Relaxed structures: Cu7In3 with Zn on 2 of 12 In sites

The cell and atoms relaxed within their starting symmetry. The learned potential PET-MAD chose the sites of any additives.

The crystal (Cu28In10Zn2), relaxed in r2SCAN:
{"group": "P-1", "cell": {"a": 6.644, "b": 8.991, "c": 9.903, "alpha": 106.97, "beta": 97.0, "gamma": 90.53}, "sites": [["Cu", "1a", 0, 0, 0], ["Cu", "1b", 0, 0, 0.5], ["Cu", "2i", 0.0294, 0.9822, 0.7482], ["Cu", "2i", 0.0735, 0.7654, 0.0883], ["Cu", "2i", 0.1523, 0.2431, 0.7122], ["Cu", "2i", 0.1563, 0.5761, 0.2344], ["Cu", "2i", 0.1718, 0.5308, 0.6955], ["Cu", "2i", 0.246, 0.8576, 0.3408], ["Cu", "2i", 0.2752, 0.4598, 0.446], ["Cu", "2i", 0.2768, 0.1553, 0.4256], ["Cu", "2i", 0.2982, 0.1494, 0.9402], ["Cu", "2i", 0.3352, 0.0062, 0.1647], ["Cu", "2i", 0.4481, 0.701, 0.6464], ["Cu", "2i", 0.4495, 0.7095, 0.1452], ["Cu", "2i", 0.4704, 0.4219, 0.1528], ["In", "2i", 0.0662, 0.7072, 0.5151], ["In", "2i", 0.1374, 0.2705, 0.191], ["In", "2i", 0.2137, 0.4734, 0.9483], ["In", "2i", 0.3275, 0.8352, 0.8987], ["In", "2i", 0.3811, 0.0056, 0.6345], ["Zn", "2i", 0.4849, 0.3547, 0.6217]]}
